Relaxed structures: P21/m MoTe2(001) on P-6m2 MoP(10-11)

3 cells of MoTe2(001) on 5 of MoP(10-11), with [100] along [1-10-1]; the film is strained by +4.9% and −1.9% in the plane and −1.9% along its normal. The learned potential PET-MAD placed the film on the substrate, for up to three pairs of terminations. DFT then relaxed up to 6 Å on each side of the interface, with the rest of the substrate held and the rest of the film rigid, and the same atoms of each slab alone.

The interface (42 Mo, 30 P and 24 Te atoms), relaxed in r2SCAN+rVV10:
96
Lattice="4.8438 4.2347 0 -6.4584 8.4695 0 0 0 38.4" pbc="T T F"
P -0.002 1.174 7.16
P -1.617 5.409 7.16
P 1.612 5.409 7.16
P -3.231 9.643 7.16
P -0.002 9.643 7.16
Mo -0.002 3.618 7.67
Mo 3.227 3.618 7.67
Mo -4.846 7.853 7.67
Mo -1.617 7.853 7.67
Mo 1.613 7.853 7.67
P -1.617 2.971 9.3
P 1.612 2.971 9.3
P -3.232 7.205 9.3
P -0.003 7.205 9.3
P -1.617 11.44 9.3
Mo -0.002 1.138 9.661
Mo -1.617 5.373 9.661
Mo 1.613 5.373 9.661
Mo -3.231 9.608 9.661
Mo -0.002 9.608 9.661
P -3.232 4.771 11.392
P -0.003 4.771 11.392
P 3.227 4.771 11.392
P -4.847 9.005 11.392
P -1.617 9.005 11.392
Mo -1.616 2.959 11.75
Mo 1.614 2.959 11.75
Mo -3.23 7.194 11.75
Mo -0.001 7.194 11.75
Mo -1.616 11.428 11.75
P -0.001 2.375 13.51
P -4.837 6.612 13.508
P -1.612 6.617 13.513
P 1.608 6.614 13.511
P -3.228 10.848 13.507
Mo -3.222 4.798 13.837
Mo -0.006 4.801 13.839
Mo 3.212 4.801 13.826
Mo -4.835 9.036 13.826
Mo -1.613 9.039 13.843
P -1.617 12.678 15.509
P -1.622 4.206 15.577
P 1.601 4.21 15.581
P -3.218 8.46 15.58
P 0.009 8.475 15.566
Mo 0.007 2.393 15.948
Mo -4.83 6.651 15.949
Mo -3.24 10.878 15.944
Mo -1.591 6.635 15.968
Mo 1.596 6.623 15.965
P 3.23 5.908 17.725
P 1.609 1.727 17.838
P -3.17 6.034 17.826
P -1.612 10.227 17.785
Mo -1.592 4.152 17.924
P -0.005 6.016 17.884
Mo 0.051 8.45 17.918
Mo -1.597 12.63 17.869
Mo 1.54 4.14 17.975
Mo -3.213 8.45 17.96
Te 2.347 7.12 20.342
Te 4.602 4.144 20.526
Te 0.105 9.5 20.481
Te 1.074 3.481 20.822
Te -3.299 8.82 20.867
Te -1.248 6.123 21.052
Mo -0.952 1.895 22.251
Mo -5.103 7.108 22.302
Mo -3.072 4.481 22.426
Mo 1.082 5.887 22.441
Mo -3.094 11.243 22.401
Mo -1.065 8.49 22.614
Te -5.089 9.643 23.669
Te -0.69 4.116 23.837
Te -2.95 6.832 23.963
Te 2.759 4.724 24.242
Te 0.569 7.511 24.524
Te -1.589 10.36 24.456
Te 0.667 2.835 27.335
Te -1.486 5.658 27.335
Te -3.639 8.481 27.335
Te 2.031 6.395 27.941
Te -0.122 9.218 27.941
Te -2.274 12.041 27.941
Mo -0.947 3.842 29.261
Mo -3.1 6.665 29.261
Mo -5.253 9.489 29.261
Mo 1.858 4.013 29.448
Mo -0.294 6.836 29.448
Mo -2.447 9.659 29.448
Te -1.116 1.466 30.807
Te -3.269 4.289 30.807
Te -5.422 7.112 30.807
Te 2.393 2.19 31.375
Te 0.24 5.013 31.375
Te -1.913 7.837 31.375

The strained slab of P21/m MoTe2(001) alone (12 Mo and 24 Te atoms), relaxed in r2SCAN+rVV10:
36
Lattice="4.8438 4.2347 0 -6.4584 8.4695 0 0 0 24" pbc="T T F"
Te 4.688 4.133 6.508
Te 2.536 6.956 6.508
Te 0.383 9.779 6.508
Te 1.189 3.383 7.1
Te -0.964 6.206 7.1
Te -3.117 9.029 7.1
Mo -0.704 1.705 8.43
Mo -2.857 4.529 8.43
Mo -5.01 7.352 8.43
Mo 1.333 5.806 8.644
Mo -0.82 8.629 8.644
Mo -2.973 11.452 8.644
Te -0.556 4.121 9.943
Te -2.709 6.944 9.943
Te -4.862 9.768 9.943
Te 2.949 4.796 10.567
Te 0.796 7.62 10.567
Te -1.357 10.443 10.567
Te 0.898 2.941 13.374
Te -1.255 5.764 13.374
Te -3.407 8.587 13.374
Te 2.263 6.501 13.98
Te 0.11 9.324 13.98
Te -2.043 12.147 13.98
Mo -0.716 3.948 15.3
Mo -2.869 6.771 15.3
Mo -5.022 9.594 15.3
Mo 2.09 4.119 15.486
Mo -0.063 6.942 15.486
Mo -2.216 9.765 15.486
Te -0.885 1.572 16.846
Te -3.037 4.395 16.846
Te -5.19 7.218 16.846
Te 2.624 2.296 17.414
Te 0.472 5.119 17.414
Te -1.681 7.943 17.414

The strained slab of P21/m MoTe2(001) alone (12 Mo and 24 Te atoms), relaxed in r2SCAN+rVV10:
36
Lattice="4.8438 4.2347 0 -6.4584 8.4695 0 0 0 24" pbc="T T F"
Te 1.765 5.353 6.504
Te -0.388 8.176 6.504
Te -2.541 10.999 6.504
Te 0.409 1.771 7.092
Te -1.744 4.594 7.092
Te -3.896 7.417 7.092
Mo 3.364 4.333 8.431
Mo 1.211 7.157 8.431
Mo -0.942 9.98 8.431
Mo 0.557 4.197 8.632
Mo -1.595 7.02 8.632
Mo -3.748 9.843 8.632
Te -1.327 2.518 9.943
Te -3.48 5.341 9.943
Te -5.633 8.164 9.943
Te 2.155 3.172 10.559
Te 0.003 5.995 10.559
Te -2.15 8.818 10.559
Te 4.191 5.001 13.372
Te 2.039 7.824 13.372
Te -0.114 10.647 13.372
Te 0.703 4.321 13.976
Te -1.45 7.144 13.976
Te -3.603 9.968 13.976
Mo 2.576 6.004 15.293
Mo 0.423 8.827 15.293
Mo -1.73 11.651 15.293
Mo 0.54 1.939 15.487
Mo -1.613 4.762 15.487
Mo -3.765 7.585 15.487
Te 2.407 3.62 16.834
Te 0.254 6.443 16.834
Te -1.899 9.266 16.834
Te -1.084 2.937 17.416
Te -3.236 5.76 17.416
Te -5.389 8.583 17.416
